Relaxed point defects in BaSr3Ti4O12 (I4mm)

Each is one defect in a periodic cell, named by the atoms that it adds and removes. Nearby atoms may have rearranged, and its site needn't be the most stable one. Unless it was free, the lattice is the bulk crystal's, which may come from another functional.

One interstitial Na atom (Ba4NaO48Sr12Ti16, charge +1), loosely relaxed in r2SCAN:
81
Lattice="-7.8444 7.8444 0 7.8444 7.8444 0 0 7.8444 -7.9273" pbc="T T T"
O -1.912 9.918 -7.899
O 1.858 13.596 -7.904
Ba -0.007 15.67 -7.911
O 1.851 17.747 -7.905
O -1.916 21.425 -7.898
Ba -0.007 23.516 -7.92
O 1.857 9.883 -7.842
O -1.918 13.593 -7.838
O -1.916 17.75 -7.835
O 1.855 21.458 -7.844
Sr -3.911 15.674 -7.633
O 5.802 15.671 -6.076
O 3.884 17.678 -6.063
Ti -1.914 9.825 -6.026
Ti 1.961 9.809 -5.968
O 3.891 9.822 -5.969
Ti -5.885 13.702 -5.97
O -3.956 13.679 -5.963
Ti -1.931 13.695 -5.961
Ti 1.936 13.668 -6.038
O 3.886 13.662 -6.048
Ti 5.925 13.681 -6.027
O 1.964 15.667 -6.043
Ti -1.927 17.657 -5.958
Ti 1.935 17.686 -6.04
O -5.841 15.669 -5.917
O -2.052 15.671 -5.918
O -0.042 5.913 -5.796
O -0.042 9.742 -5.794
O -1.911 11.734 -5.808
O 1.85 11.755 -5.83
O 5.937 11.764 -5.802
O -0.022 13.744 -5.801
O -0.019 17.594 -5.794
O 1.848 19.583 -5.832
Sr 3.908 15.676 -4.651
Sr -0.021 7.832 -3.97
Ba -3.932 11.718 -3.959
Sr 0.013 11.751 -3.968
Ba 3.912 11.784 -3.951
Sr -3.919 15.675 -3.952
Sr 0.049 15.676 -3.971
Sr 0.012 19.598 -3.966
O 1.968 5.922 -3.914
O -2.108 6.057 -3.891
O -2.112 9.6 -3.895
O 1.975 9.727 -3.913
O 5.808 9.717 -3.911
O -2.028 13.778 -3.912
O 2.034 13.855 -3.903
O 2.042 17.489 -3.903
Na -3.926 7.818 -2.314
O -1.932 3.916 -2.007
O 1.868 3.894 -1.995
Ti -1.924 5.861 -2.009
O -0.032 5.867 -2.037
Ti 1.978 5.869 -2.034
Ti -5.886 9.803 -2.011
Ti -1.926 9.795 -2.013
O -0.032 9.782 -2.041
Ti 1.978 9.796 -2.035
Ti 5.903 9.793 -2.038
O -1.934 11.735 -2.006
O 1.861 11.756 -1.998
Ti -1.945 13.714 -2.037
O -0.034 13.706 -2.029
Ti 1.956 13.699 -2.006
O -0.032 17.633 -2.032
O 3.89 5.836 -1.871
O 1.983 7.825 -1.904
O 5.797 7.826 -1.89
O 3.888 9.815 -1.863
O -3.964 5.787 -1.768
O -5.951 7.825 -1.819
O -3.961 9.855 -1.765
O -1.95 7.825 -1.748
Sr 0.001 3.906 -0.062
Sr 3.923 7.826 -0.124
Sr -0.005 11.757 -0.062
Sr -3.913 11.744 -0.028
Sr 3.934 11.768 -0.021
